Relaxed structures from a DFT study of these cases:
- an O vacancy with added 2 F near the interface of amorphous HfO2 on amorphous InGa3Zn2O8
- an O vacancy near the interface of amorphous HfO2 on amorphous InGa3Zn2O8

They can include metastable forms and reference structures, such as a clean host or a free molecule. Learned potentials proposed many of the starting structures, and made any amorphous part.

A periodic cell (F2Ga30Hf40In10O159Zn20, charge +2), relaxed in r2SCAN:
261
Lattice="11 0 0 0 11 0 0 0 25.96" pbc="T T T"
Ga 0.879 4.839 0.211
O 0.642 1.318 0.358
Ga 1.83 9.332 0.564
O 4.296 10.982 0.65
O 4.547 5.718 0.706
O 0.622 7.968 0.772
O 10.271 5.815 0.944
O 3.487 8.457 0.909
Zn 4.768 1.886 1
In 9.733 2.443 1.091
O 7.676 9.966 1.327
Zn 7.276 0.864 1.724
O 1.845 5.494 1.696
O 7.193 5.872 1.694
Zn 7.089 7.972 1.816
In 9.766 9.835 1.853
O 1.012 10.342 1.924
Ga 1.392 1.287 2.124
O 6.222 2.619 2.135
Zn 5.733 4.575 2.101
Ga 4.503 9.781 2.107
O 3.149 2.017 2.172
Ga 0.511 6.766 2.278
O 9.063 7.79 2.32
O 0.575 3.029 2.365
O 9.323 0.872 2.471
O 8.873 3.714 2.547
Ga 8.891 5.593 2.54
In 3.465 6.769 2.478
Zn 2.647 3.829 2.709
O 5.228 8.078 2.864
O 5.755 0.065 2.985
O 1.7 7.867 3.153
O 4.245 4.911 3.373
O 3.324 10.175 3.47
Zn 7.549 2.853 3.648
O 10.581 5.787 3.557
Zn 4.041 1.014 3.718
Ga 1.487 9.672 3.735
Ga 0.165 4.06 3.882
O 1.153 0.76 4.05
O 10.277 9.656 4.001
O 8.152 6.057 4.283
In 10.061 0.81 4.51
In 9.045 7.952 4.492
Ga 6.73 10.663 4.475
O 1.898 4.255 4.557
Ga 5.437 7.9 4.724
O 7.09 8.898 4.679
O 7.989 1.005 4.928
O 3.442 6.898 4.871
O 10.209 2.975 5.019
O 6.575 3.569 5.098
Ga 3.455 5.054 5.17
O 3.666 2 5.261
Ga 7.184 5.2 5.551
O 1.585 9.328 5.59
O 5.871 6.452 5.725
O 5.838 0.253 5.972
In 1.874 1.297 6.001
Ga 2.718 8.027 6.112
Zn 5.033 2.928 6.185
O 4.535 8.7 6.336
O 9.682 7.923 6.469
O 10.781 0.357 6.552
Zn 10.968 9.343 6.657
Ga 7.416 1.146 6.761
Ga 10.381 3.419 6.793
O 4.056 4.559 6.859
Ga 4.687 10.398 7.091
O 1.015 2.707 7.284
O 7.869 5.203 7.292
O 10.461 5.172 7.268
O 2.981 0.047 7.377
Zn 5.582 7.213 7.43
O 6.267 2.339 7.586
O 9.039 2.338 7.581
Ga 9.051 6.631 7.621
O 1.971 7.449 7.693
O 8.26 10.784 7.777
Ga 9.885 0.638 8.207
Zn 0.872 5.885 8.228
O 7.336 7.657 8.246
O 5.707 10.421 8.61
In 7.628 3.628 8.703
O 0.309 9.861 8.651
Ga 4.156 4.678 8.809
Ga 7.375 9.444 8.83
O 4.486 6.669 8.926
Ga 2.126 10.369 8.868
Zn 1.707 2.671 8.995
O 3.713 2.869 9.118
Zn 5.404 1.52 9.168
O 10.117 6.912 9.217
Ga 2.764 7.412 9.433
O 3.373 9.194 9.548
O 5.958 4.636 9.638
O 2.281 5.499 9.574
O 1.876 0.799 9.955
O 9.866 1.066 10.046
Ga 10.629 8.698 9.97
O 7.091 2.082 10.104
O 8.876 9.391 10.106
In 6.294 6.662 10.202
O 8.747 4.215 10.508
O 6.345 8.852 10.48
O 1.235 7.875 10.601
Ga 4.777 9.893 10.648
O 1.069 3.18 10.73
Ga 9.485 5.917 10.713
O 4.766 0.712 10.792
Ga 8.253 0.979 10.987
Zn 0.441 0.443 11.146
In 3.261 2.049 11.17
O 8.114 6.948 11.245
Ga 1.804 4.835 11.372
Zn 7.026 3.427 11.627
O 3.527 4.099 11.571
O 10.912 5.328 11.706
Ga 7.873 8.883 11.658
In 10.185 3.163 11.905
O 5.156 6.612 11.949
O 10.977 9.617 11.902
O 7.611 10.75 12.172
O 4.371 9.313 12.347
O 8.294 2.138 12.511
Ga 1.008 8.054 12.499
Ga 4.728 5.001 12.574
O 10.914 1.36 12.802
O 2.034 6.378 12.795
O 2.678 0.978 12.858
O 5.954 3.78 13.155
Zn 5.62 8.078 13.164
O 1.389 3.789 13.283
O 7.473 8.491 13.391
O 10.53 7.334 13.508
Zn 3.317 10.282 13.505
Zn 10.332 10.478 13.479
O 9.851 4.036 13.88
Hf 0.273 5.451 13.868
Hf 7.392 0.779 14.051
Hf 1.47 1.999 14.058
O 1.991 8.665 14.056
F 7.937 5.739 14.192
O 4.07 5.208 14.331
Zn 8.794 7.555 14.356
Hf 3.106 6.962 14.625
O 8.941 10.764 14.757
O 5.692 1.757 14.869
O 4.9 7.844 14.971
O 0.511 10.947 15.058
Hf 4.974 3.63 15.198
O 6.258 10.381 15.249
O 8.394 2.173 15.326
O 3.115 2.504 15.267
Hf 8.497 4.199 15.405
O 1.595 5.811 15.391
O 3.207 10.588 15.423
F 10.16 5.755 15.734
O 0.552 2.308 15.887
Hf 9.96 1.027 16.094
O 6.566 4.578 16.053
Hf 1.559 9.572 16.094
O 8.037 7.703 16.207
Hf 4.817 0.467 16.259
Hf 6.218 8.649 16.345
O 2.642 7.687 16.599
O 10.923 8.19 16.626
Hf 2.267 2.779 17.112
Hf 0.829 6.524 17.15
O 4.33 3.618 17.163
O 0.801 4.265 17.404
O 8.774 4.483 17.361
O 4.829 9.682 17.509
O 10.04 10.499 17.477
O 5.508 7.15 17.648
O 6.123 1.172 17.684
O 3.56 1.346 17.791
Hf 6.956 5.683 17.833
Hf 9.111 8.573 17.776
O 9.626 1.976 17.882
O 2.128 9.963 17.934
O 2.055 4.795 18.021
O 7.411 9.626 17.955
Hf 3.68 8.1 18.398
O 1.194 1.682 18.577
O 8.25 6.916 18.747
Hf 5.262 2.725 18.811
Hf 10.143 3.73 18.832
O 10.778 5.851 18.858
O 1.663 7.528 18.978
Hf 10.23 0.527 19.218
O 6.095 4.61 19.175
Hf 6.624 0.023 19.346
Hf 2.729 0.376 19.384
O 10.156 8.449 19.538
O 3.746 6.3 19.596
O 7.027 2.079 19.847
O 4.724 0.932 20.009
O 8.797 4.537 20.035
Hf 1.739 5.69 20.05
O 3.481 9.382 20.039
O 8.542 10.818 20.136
O 0.825 10.769 20.237
O 0.76 3.931 20.273
O 9.918 2.166 20.449
O 4.209 3.41 20.421
Hf 9.458 6.479 20.419
Hf 0.889 8.784 20.587
O 6.266 9.796 20.991
O 2.415 1.608 21.14
Hf 4.694 5.284 21.185
Hf 7.722 3.258 21.308
O 0.402 6.783 21.306
O 8.141 7.688 21.348
Hf 0.617 2.319 21.549
O 6.63 4.9 21.837
O 2.662 5.594 21.813
O 5.321 7.165 21.937
Hf 4.456 9.045 21.881
Hf 8.204 9.627 21.859
Hf 4.253 2.004 22.036
O 10.361 9.446 21.982
O 2.331 8.436 22.098
O 9.096 5.545 22.336
O 6.277 2.167 22.492
O 4.257 10.959 22.518
O 4.267 3.981 22.897
Hf 7.251 6.638 22.901
O 8.743 2.788 22.982
O 0.512 3.502 23.119
O 0.469 0.944 23.217
Hf 1.674 6.797 23.155
O 7.265 8.673 23.495
O 8.746 10.741 23.523
Hf 10.745 10.163 23.813
Hf 9.652 4.405 23.91
O 3.196 1.706 24.023
O 0.36 8.203 23.995
O 4.32 8.904 24.012
Hf 7.124 2.182 24.416
O 5.833 5.957 24.422
O 3.141 6.372 24.426
O 0.333 5.788 24.512
O 8.568 6.446 24.62
Hf 3.938 10.847 24.565
O 6.09 0.283 24.661
Hf 1.29 2.196 24.669
Hf 4.171 4.473 24.813
O 1.921 10.263 24.943
O 8.034 3.904 25.09
Hf 7.524 9.955 25.166
O 5.43 2.979 25.391
Hf 10.203 7.346 25.421
Hf 4.684 7.449 25.384
O 10.692 3.488 25.521
O 2.351 3.83 25.474
O 9.637 9.395 25.548
Zn 7.226 5.492 25.799
O 8.22 1.245 25.881
O 6.365 8.34 25.949

A periodic cell (F2Ga30Hf40In10O159Zn20, charge +2), relaxed in r2SCAN:
261
Lattice="11 0 0 0 11 0 0 0 25.96" pbc="T T T"
Ga 0.831 4.812 0.243
O 0.613 1.302 0.367
Ga 1.812 9.303 0.57
O 4.519 5.697 0.711
O 4.266 10.98 0.67
O 0.609 7.933 0.755
O 3.48 8.438 0.918
Zn 4.744 1.878 1.017
O 10.229 5.79 0.969
In 9.699 2.432 1.098
O 7.627 9.956 1.323
Zn 7.239 0.853 1.706
O 1.818 5.493 1.71
O 7.181 5.865 1.68
Zn 7.077 7.963 1.808
In 9.741 9.851 1.831
O 1.001 10.33 1.923
Ga 1.38 1.289 2.113
O 6.203 2.623 2.141
Zn 5.719 4.579 2.113
Ga 4.487 9.778 2.116
O 3.135 2.025 2.19
Ga 0.489 6.774 2.282
O 9.067 7.812 2.289
O 0.568 3.041 2.357
O 9.299 0.866 2.473
Ga 8.878 5.582 2.527
In 3.445 6.779 2.475
O 8.862 3.707 2.567
Zn 2.646 3.839 2.724
O 5.224 8.083 2.866
O 5.734 0.075 2.996
O 1.679 7.871 3.16
O 4.234 4.943 3.39
O 3.314 10.167 3.488
Zn 7.524 2.846 3.646
O 10.561 5.802 3.569
Zn 4.021 1.013 3.728
Ga 1.466 9.676 3.734
Ga 0.169 4.081 3.867
O 1.147 0.77 4.04
O 10.278 9.678 3.995
O 8.121 6.11 4.241
In 10.061 0.838 4.499
In 9.048 7.982 4.464
Ga 6.735 10.691 4.47
O 1.896 4.283 4.569
Ga 5.435 7.927 4.722
O 7.091 8.927 4.684
O 7.987 1.052 4.906
O 3.435 6.945 4.892
O 10.24 2.999 5.023
O 6.547 3.627 5.066
Ga 3.437 5.104 5.185
O 3.658 1.991 5.284
Ga 7.177 5.249 5.516
O 1.591 9.368 5.604
O 5.862 6.489 5.74
O 5.86 0.296 5.972
In 1.865 1.268 6.003
Ga 2.74 8.084 6.138
Zn 5.015 2.981 6.16
O 9.681 7.978 6.445
O 4.559 8.738 6.353
O 10.791 0.386 6.546
Ga 7.431 1.21 6.741
Zn 10.969 9.385 6.672
Ga 10.444 3.481 6.78
O 4.04 4.607 6.884
Ga 4.715 10.438 7.085
O 10.547 5.242 7.243
O 7.905 5.287 7.237
O 1.042 2.71 7.289
O 3.011 0.064 7.408
Zn 5.631 7.272 7.441
O 6.286 2.431 7.539
O 9.072 2.387 7.515
Ga 9.127 6.662 7.591
O 2.054 7.518 7.753
O 8.281 10.852 7.76
Ga 9.9 0.724 8.196
Zn 0.923 5.963 8.272
O 7.345 7.72 8.309
In 7.715 3.694 8.621
O 5.718 10.49 8.616
O 0.373 9.909 8.656
Ga 4.155 4.747 8.832
Ga 7.397 9.535 8.834
Ga 2.183 10.393 8.914
Zn 1.802 2.694 8.962
O 4.57 6.696 8.974
Zn 5.396 1.542 9.095
O 3.786 2.934 9.154
O 10.2 7.039 9.164
Ga 2.827 7.471 9.498
O 2.357 5.567 9.627
O 3.43 9.253 9.691
O 6.055 4.656 9.754
O 7.149 2.041 9.939
O 1.907 0.842 9.967
O 9.942 1.187 10.03
Ga 10.678 8.781 9.979
O 9.1 4.345 10.078
O 8.916 9.484 10.072
In 6.366 6.758 10.239
O 6.392 8.979 10.544
Ga 9.578 6.02 10.636
O 1.27 7.924 10.645
O 1.239 3.252 10.711
O 4.821 0.85 10.822
Ga 4.825 10.017 10.769
Ga 8.355 1.215 11.024
Zn 0.489 0.455 11.19
In 3.236 2.094 11.229
Zn 6.552 3.384 11.253
O 8.21 7.046 11.252
Ga 1.889 4.906 11.466
O 3.631 4.146 11.645
Ga 7.968 8.987 11.63
In 10.301 3.289 11.657
O 10.952 5.398 11.703
O 10.934 9.632 11.906
O 5.249 6.695 12.015
O 8.243 2.722 12.215
O 7.853 10.94 12.21
Ga 0.971 8.055 12.54
O 4.568 9.593 12.54
O 10.736 1.437 12.719
Ga 4.769 5.11 12.678
O 2.504 0.922 12.81
O 2.053 6.384 12.842
O 6.013 3.765 13.09
O 1.344 3.8 13.255
Zn 5.641 8.162 13.267
O 7.503 8.758 13.404
O 10.487 7.325 13.525
Zn 10.235 10.501 13.478
Zn 3.192 10.281 13.615
O 9.825 4.043 13.814
F 7.857 5.756 13.8
Hf 0.228 5.445 13.934
Hf 1.326 1.981 14.04
Hf 7.922 3.697 14.1
O 1.963 8.66 14.06
Hf 7.26 0.196 14.195
Zn 8.697 7.511 14.339
O 4.104 5.184 14.394
Hf 3.075 6.973 14.711
O 5.601 1.57 14.832
O 0.496 0.035 14.931
O 8.94 10.45 14.946
O 8.302 1.863 14.962
O 4.904 7.762 15.017
O 3.003 2.437 15.208
Hf 4.872 3.489 15.215
O 1.639 5.711 15.417
O 6.09 10.139 15.387
O 3.086 10.511 15.551
O 6.71 4.286 15.712
F 10.224 5.802 15.774
O 0.447 2.339 15.883
Hf 9.878 1.04 16.068
O 7.89 7.432 16.196
Hf 1.313 9.623 16.228
Hf 4.72 0.36 16.334
O 2.529 7.718 16.624
O 10.867 8.086 16.57
Hf 6.116 8.448 16.587
Hf 2.204 2.749 17.081
O 4.281 3.592 17.092
Hf 0.791 6.426 17.143
O 10.368 10.425 17.284
O 0.786 4.237 17.444
O 9.014 4.224 17.364
Hf 7.486 5.35 17.401
O 6.102 1.154 17.653
O 5.227 7.141 17.732
Hf 9.132 8.478 17.695
O 4.837 9.726 17.749
O 3.514 1.341 17.78
O 9.462 1.677 17.922
O 7.484 9.582 17.88
O 2.058 9.943 18.017
O 2.042 4.741 18.079
O 1.141 1.719 18.536
Hf 3.567 8.075 18.46
O 8.389 6.813 18.647
Hf 5.323 2.753 18.746
O 6.402 4.404 18.674
Hf 10.184 3.448 18.806
O 10.776 5.805 18.904
O 1.582 7.492 19.007
Hf 10.167 0.198 19.22
Hf 6.516 10.963 19.316
Hf 2.7 0.395 19.399
O 10.189 8.85 19.384
O 3.631 6.261 19.738
O 6.965 1.983 19.898
O 4.672 0.895 20.012
O 8.873 4.332 20.07
Hf 1.626 5.638 20.084
O 3.314 9.369 20.127
O 8.405 10.747 20.136
O 0.697 3.856 20.329
O 0.846 10.825 20.345
O 9.957 1.917 20.397
O 4.417 3.47 20.426
Hf 9.404 6.274 20.407
Hf 0.917 8.792 20.587
O 6.176 9.716 20.972
O 2.434 1.692 21.095
Hf 7.623 3.223 21.305
O 0.289 6.818 21.286
O 8.144 7.616 21.29
Hf 4.529 5.316 21.352
Hf 0.569 2.186 21.53
O 6.551 4.915 21.719
Hf 8.15 9.557 21.822
O 2.479 5.498 21.9
Hf 4.393 9.044 21.908
O 10.309 9.437 21.949
Hf 4.239 1.994 22.021
O 5.249 7.16 22.008
O 2.269 8.4 22.168
O 9.005 5.463 22.34
O 6.218 2.16 22.543
O 4.214 10.961 22.535
O 4.181 3.953 22.944
Hf 7.211 6.607 22.875
O 8.674 2.741 22.969
O 0.412 3.407 23.122
O 0.469 0.871 23.232
Hf 1.591 6.776 23.198
O 7.218 8.621 23.465
O 8.686 10.685 23.507
Hf 10.67 10.123 23.79
Hf 9.619 4.336 23.898
O 3.152 1.695 24.04
O 0.249 8.167 23.996
O 4.296 8.908 24.035
Hf 7.09 2.155 24.433
O 5.792 5.912 24.41
O 3.095 6.364 24.441
O 0.271 5.753 24.537
O 8.519 6.431 24.607
Hf 3.893 10.848 24.584
O 6.06 0.258 24.682
Hf 1.244 2.177 24.663
Hf 4.119 4.445 24.867
O 1.908 10.222 24.955
O 8.006 3.871 25.101
Hf 7.481 9.914 25.152
O 5.393 2.96 25.412
Hf 10.132 7.319 25.447
Hf 4.659 7.43 25.365
O 10.651 3.467 25.538
O 2.3 3.808 25.503
O 9.587 9.377 25.563
Zn 7.192 5.47 25.784
O 8.205 1.222 25.886
O 6.355 8.292 25.936

A periodic cell (F2Ga30Hf40In10O159Zn20), relaxed in r2SCAN:
261
Lattice="11 0 0 0 11 0 0 0 25.96" pbc="T T T"
O 6.306 8.374 0.007
Ga 0.884 4.814 0.195
O 0.631 1.302 0.358
Ga 1.819 9.328 0.554
O 4.288 10.97 0.653
O 4.524 5.717 0.752
O 0.533 8.034 0.831
O 3.459 8.438 0.911
Zn 4.776 1.869 0.981
O 10.288 5.807 0.95
In 9.725 2.427 1.069
O 7.706 9.943 1.329
Zn 7.287 0.839 1.707
O 1.839 5.488 1.685
O 7.185 5.843 1.706
Zn 7.084 7.951 1.783
In 9.794 9.794 1.82
O 1.049 10.35 1.935
Ga 1.4 1.281 2.109
O 6.225 2.611 2.136
Zn 5.705 4.561 2.084
Ga 4.502 9.761 2.089
O 3.158 2.009 2.166
Ga 0.514 6.755 2.275
O 9.033 7.758 2.337
O 0.587 3.021 2.359
O 9.344 0.852 2.452
Ga 8.895 5.603 2.535
In 3.47 6.751 2.466
O 8.908 3.713 2.555
Zn 2.633 3.818 2.7
O 5.23 8.066 2.86
O 5.766 0.051 2.964
O 1.713 7.848 3.155
O 4.231 4.884 3.386
O 3.351 10.152 3.484
Zn 7.553 2.861 3.624
O 10.588 5.787 3.564
Zn 4.045 1 3.704
Ga 1.509 9.66 3.729
Ga 0.145 4.049 3.863
O 10.292 9.64 3.974
O 1.17 0.762 4.053
O 8.167 6.046 4.295
In 10.076 0.794 4.485
In 9.044 7.952 4.488
Ga 6.739 10.659 4.455
O 1.876 4.23 4.564
Ga 5.436 7.895 4.713
O 7.09 8.896 4.695
O 8.005 0.994 4.91
O 3.439 6.881 4.878
O 10.223 2.963 5.027
O 6.599 3.561 5.096
O 3.669 2.002 5.243
Ga 3.431 5.037 5.159
Ga 7.19 5.199 5.554
O 1.595 9.316 5.584
O 5.87 6.448 5.718
O 5.838 0.275 5.937
In 1.872 1.33 6
Ga 2.721 8.013 6.113
Zn 5.046 2.921 6.155
O 4.534 8.708 6.317
O 10.796 0.354 6.53
O 9.708 7.923 6.453
Ga 7.432 1.152 6.74
Zn 10.991 9.339 6.665
Ga 10.387 3.427 6.795
O 4.045 4.538 6.837
Ga 4.688 10.413 7.058
O 1.002 2.694 7.327
O 7.884 5.211 7.288
O 10.472 5.172 7.297
O 2.989 0.069 7.364
Zn 5.606 7.248 7.411
O 6.274 2.342 7.566
O 9.038 2.337 7.56
Ga 9.059 6.652 7.619
O 1.97 7.442 7.692
O 8.281 10.785 7.747
Ga 9.906 0.642 8.182
O 7.36 7.681 8.196
Zn 0.855 5.911 8.29
O 0.335 9.875 8.642
O 5.735 10.433 8.554
In 7.634 3.633 8.697
Ga 4.15 4.7 8.761
Ga 7.383 9.454 8.8
O 4.476 6.695 8.877
Ga 2.139 10.414 8.872
Zn 5.444 1.514 9.14
Zn 1.674 2.747 9.053
O 3.694 2.918 9.15
O 10.135 6.95 9.209
Ga 2.772 7.432 9.428
O 3.384 9.221 9.526
O 5.931 4.646 9.568
O 2.303 5.505 9.608
O 1.905 0.853 9.953
O 9.892 1.035 10.013
Ga 10.656 8.759 10.009
O 7.112 2.079 10.09
O 8.86 9.406 10.108
In 6.247 6.647 10.186
O 6.314 8.842 10.428
O 8.755 4.211 10.476
O 1.272 7.881 10.59
O 4.782 0.709 10.73
Ga 9.463 5.914 10.669
Ga 4.772 9.896 10.653
O 1.023 3.239 10.788
Ga 8.277 0.95 10.947
Zn 0.474 0.581 11.164
In 3.324 2.066 11.156
O 8.07 6.931 11.153
Ga 1.771 4.901 11.431
Zn 7.184 3.461 11.638
Ga 7.822 8.86 11.621
O 10.872 5.435 11.715
O 3.435 4.056 11.782
O 0.058 9.677 11.801
O 5.074 6.602 11.908
In 10.231 3.193 12.115
O 7.547 10.751 12.151
O 8.404 2.09 12.44
O 4.369 9.36 12.351
Ga 1.089 8.113 12.491
Ga 4.763 4.981 12.602
O 1.988 6.372 12.796
O 2.822 1.08 12.904
O 0.081 1.356 12.915
O 6.095 3.848 13.12
Zn 5.556 8.054 13.171
O 7.432 8.343 13.305
O 1.067 3.851 13.386
Zn 10.396 10.534 13.399
O 10.516 7.57 13.504
Zn 3.344 10.307 13.571
O 9.432 4.412 13.772
Hf 0.043 5.635 13.868
Hf 7.392 0.752 14.036
O 2.102 8.633 14.039
Hf 1.735 2.169 14.133
O 4.199 5.229 14.373
Zn 8.947 8.272 14.451
O 8.86 10.505 14.634
O 5.472 1.675 14.674
Hf 3.101 6.884 14.659
O 8.806 1.999 15.007
O 4.851 7.901 14.966
O 0.316 10.463 15.1
Hf 5.248 3.689 15.248
O 1.472 5.784 15.302
O 6.256 10.421 15.295
O 3.06 10.738 15.436
O 3.144 2.932 15.461
Hf 8.549 4.041 15.612
O 6.891 5.155 15.673
F 9.924 5.837 15.735
O 0.742 1.873 15.845
Hf 10.022 0.777 16.038
F 6.98 2.804 16.105
O 8.072 7.915 16.111
Hf 4.742 0.487 16.246
Hf 1.545 9.368 16.155
Hf 6.19 8.655 16.376
O 2.671 7.571 16.608
O 10.973 8.007 16.779
O 0.154 4.061 17.033
Hf 1.936 2.98 17.214
O 5.114 3.998 17.239
Hf 0.81 6.173 17.183
O 4.734 9.678 17.47
O 9.946 10.342 17.519
O 8.513 4.35 17.592
O 5.481 7.145 17.633
O 5.996 1.077 17.726
O 3.513 1.689 17.835
O 9.593 1.831 17.78
Hf 6.762 5.53 17.836
Hf 9.091 8.433 17.812
O 2.084 10.018 17.919
O 7.336 9.518 18.042
O 2.287 4.852 18.061
Hf 3.678 8.038 18.423
O 1.071 1.735 18.645
O 8.184 6.781 18.7
Hf 10.098 3.641 18.77
Hf 5.257 2.732 18.851
O 10.766 5.729 18.899
O 1.688 7.453 19.012
Hf 10.169 0.453 19.198
Hf 2.689 0.43 19.329
Hf 6.562 10.952 19.348
O 6.159 4.605 19.518
O 10.138 8.341 19.587
O 3.887 6.421 19.715
O 6.983 2.028 19.818
O 4.661 0.895 20.024
Hf 1.831 5.578 19.984
O 3.431 9.385 20.027
O 8.487 10.77 20.144
O 8.876 4.472 20.182
O 0.793 10.707 20.187
O 0.767 3.874 20.293
O 9.872 2.081 20.416
O 4.143 3.399 20.436
Hf 9.46 6.424 20.433
Hf 0.921 8.708 20.535
O 6.222 9.744 21.006
O 2.368 1.539 21.143
Hf 4.779 5.267 21.2
Hf 7.652 3.256 21.254
O 0.428 6.718 21.296
O 8.095 7.646 21.34
Hf 0.567 2.277 21.497
O 2.702 5.549 21.794
Hf 8.188 9.585 21.843
Hf 4.418 8.999 21.86
Hf 4.212 1.962 22.012
O 6.664 4.868 22.027
O 5.338 7.142 22.032
O 10.332 9.402 21.977
O 2.322 8.398 22.099
O 9.15 5.64 22.436
O 6.234 2.108 22.481
O 4.23 10.913 22.52
O 8.707 2.787 22.929
O 4.269 3.93 22.913
Hf 7.268 6.641 22.953
O 0.482 3.449 23.11
Hf 1.665 6.739 23.094
O 0.449 0.909 23.218
O 7.266 8.672 23.518
O 8.727 10.735 23.507
Hf 10.723 10.127 23.777
Hf 9.666 4.347 23.869
O 3.182 1.675 24.019
O 0.385 8.174 23.998
O 4.292 8.878 24.015
Hf 7.109 2.167 24.377
O 3.127 6.33 24.425
O 0.337 5.756 24.511
O 5.818 5.93 24.489
Hf 1.279 2.156 24.648
Hf 3.936 10.819 24.551
O 6.08 0.274 24.665
O 8.52 6.496 24.717
Hf 4.161 4.452 24.791
O 1.919 10.258 24.946
O 8.053 3.871 25.078
Hf 7.524 9.947 25.157
O 5.439 2.969 25.396
Hf 10.215 7.317 25.397
Hf 4.66 7.425 25.371
O 10.692 3.47 25.519
O 2.348 3.792 25.475
O 9.627 9.378 25.521
Zn 7.23 5.431 25.815
O 8.206 1.234 25.871
